Relaxed surfaces of ScSi (Pnma)

Miller indices refer to the conventional cell with roughly a = 7.3 Å, b = 3.7 Å, c = 5.4 Å. A slab's termination, or an adsorbate's site, needn't be the most stable one. Unless it was free, the lattice is the bulk crystal's, which may come from another functional.

A (210) slab (16 Sc and 16 Si atoms), relaxed in RPBE:
32
Lattice="5.3875 0 0 0 10.4983 0 0 0 23.6679" pbc="T T F"
Si 4.701 4.911 7.369
Si 3.381 10.16 7.369
Sc 3.35 2.403 7.714
Sc 4.732 7.653 7.714
Sc 0.623 0.287 8.229
Si 0.667 3.105 8.198
Sc 2.071 5.537 8.229
Si 2.026 8.354 8.198
Si 4.678 2.233 10.094
Si 3.403 7.482 10.094
Sc 4.724 5.012 10.205
Sc 3.357 10.261 10.205
Sc 2.057 2.975 10.785
Sc 0.637 8.224 10.785
Si 0.749 0.5 10.967
Si 1.945 5.75 10.967
Si 3.442 4.858 12.701
Si 4.639 10.107 12.701
Sc 4.751 2.383 12.883
Sc 3.331 7.632 12.883
Sc 2.03 0.346 13.463
Sc 0.664 5.595 13.463
Si 1.984 3.125 13.574
Si 0.709 8.374 13.574
Sc 3.317 5.071 15.439
Sc 4.765 10.32 15.439
Si 3.361 2.253 15.47
Si 4.72 7.502 15.47
Sc 0.656 2.955 15.954
Sc 2.038 8.204 15.954
Si 2.007 0.447 16.299
Si 0.687 5.697 16.299

A (210) slab with H added as an adsorbate (1 H, 32 Sc and 32 Si atoms), relaxed in RPBE with the first 32 atoms held:
65
Lattice="-10.775 0 0 -5.3875 -10.4983 0 0 0 23.6679" pbc="T T F"
Si -11.462 -5.588 6.119
Si -6.074 -5.588 6.119
Si -7.394 -0.338 6.119
Si -2.007 -0.338 6.119
Sc -12.813 -8.095 6.464
Sc -7.425 -8.095 6.464
Sc -11.431 -2.846 6.464
Sc -6.043 -2.846 6.464
Si -10.108 -7.393 6.948
Si -4.72 -7.393 6.948
Si -8.749 -2.144 6.948
Si -3.361 -2.144 6.948
Sc -15.54 -10.211 6.979
Sc -10.152 -10.211 6.979
Sc -8.704 -4.962 6.979
Sc -3.317 -4.962 6.979
Si -11.484 -8.265 8.844
Si -6.097 -8.265 8.844
Si -7.372 -3.016 8.844
Si -1.984 -3.016 8.844
Sc -11.439 -5.486 8.955
Sc -6.051 -5.486 8.955
Sc -7.418 -0.237 8.955
Sc -2.03 -0.237 8.955
Sc -14.106 -7.523 9.535
Sc -8.718 -7.523 9.535
Sc -10.138 -2.274 9.535
Sc -4.751 -2.274 9.535
Si -15.414 -9.998 9.717
Si -10.026 -9.998 9.717
Si -8.83 -4.749 9.717
Si -3.442 -4.749 9.717
Si -12.728 -5.651 11.446
Si -0.744 -0.401 11.447
Si -7.336 -5.649 11.452
Si -6.126 -0.397 11.461
Sc -11.418 -8.119 11.646
Sc -6.034 -8.121 11.625
Sc -7.439 -2.87 11.631
Sc -2.05 -2.878 11.632
Sc -14.113 -10.156 12.225
Sc -8.744 -10.156 12.214
Sc -10.113 -4.909 12.202
Sc -4.73 -4.907 12.207
Si -14.197 -7.378 12.315
Si -8.793 -7.384 12.331
Si -10.057 -2.135 12.319
Si -4.671 -2.131 12.328
Si -12.786 -8.252 14.219
Si -7.404 -8.259 14.23
Sc -12.82 -5.471 14.183
Sc -7.451 -5.441 14.189
Si -11.426 -3.03 14.217
Si -6.046 -3.008 14.218
Sc -5.976 -0.165 14.24
Sc -0.604 -0.209 14.181
Sc -10.134 -7.63 14.732
Sc -4.715 -7.557 14.707
Sc -8.729 -2.311 14.704
Sc -3.335 -2.329 14.705
Si -14.19 -10.062 15.037
Si -8.684 -10.115 15.025
Si -10.075 -4.832 15.045
Si -4.686 -4.818 15.041
H -11.452 -8.99 15.373

A (210) slab with H added as an adsorbate (1 H, 32 Sc and 32 Si atoms), relaxed in RPBE with the first 32 atoms held:
65
Lattice="-10.775 0 0 -5.3875 -10.4983 0 0 0 23.6679" pbc="T T F"
Si -11.462 -5.588 6.119
Si -6.074 -5.588 6.119
Si -7.394 -0.338 6.119
Si -2.007 -0.338 6.119
Sc -12.813 -8.095 6.464
Sc -7.425 -8.095 6.464
Sc -11.431 -2.846 6.464
Sc -6.043 -2.846 6.464
Si -10.108 -7.393 6.948
Si -4.72 -7.393 6.948
Si -8.749 -2.144 6.948
Si -3.361 -2.144 6.948
Sc -15.54 -10.211 6.979
Sc -10.152 -10.211 6.979
Sc -8.704 -4.962 6.979
Sc -3.317 -4.962 6.979
Si -11.484 -8.265 8.844
Si -6.097 -8.265 8.844
Si -7.372 -3.016 8.844
Si -1.984 -3.016 8.844
Sc -11.439 -5.486 8.955
Sc -6.051 -5.486 8.955
Sc -7.418 -0.237 8.955
Sc -2.03 -0.237 8.955
Sc -14.106 -7.523 9.535
Sc -8.718 -7.523 9.535
Sc -10.138 -2.274 9.535
Sc -4.751 -2.274 9.535
Si -15.414 -9.998 9.717
Si -10.026 -9.998 9.717
Si -8.83 -4.749 9.717
Si -3.442 -4.749 9.717
Si -12.715 -5.641 11.444
Si -7.335 -5.636 11.448
Si -6.133 -0.388 11.449
Si -0.754 -0.387 11.45
Sc -11.411 -8.113 11.633
Sc -6.027 -8.108 11.636
Sc -7.447 -2.859 11.626
Sc -2.062 -2.875 11.656
Sc -8.745 -10.151 12.22
Sc -14.133 -10.146 12.212
Sc -10.114 -4.895 12.215
Sc -4.736 -4.912 12.165
Si -14.173 -7.38 12.31
Si -8.793 -7.366 12.324
Si -10.069 -2.116 12.326
Si -4.69 -2.128 12.343
Si -12.808 -8.23 14.216
Si -7.409 -8.224 14.211
Sc -12.815 -5.433 14.172
Sc -7.457 -5.421 14.181
Si -11.44 -2.981 14.225
Si -6.078 -2.964 14.216
Sc -6.013 -0.159 14.187
Sc -0.622 -0.157 14.187
Sc -10.124 -7.523 14.703
Sc -4.734 -7.503 14.69
Sc -8.739 -2.272 14.707
Sc -3.327 -2.215 14.721
Si -4.567 -4.734 14.946
Si -14.167 -10.028 15.047
Si -10.068 -4.787 15.049
Si -8.775 -10.015 15.059
H -5.722 -5.727 15.606
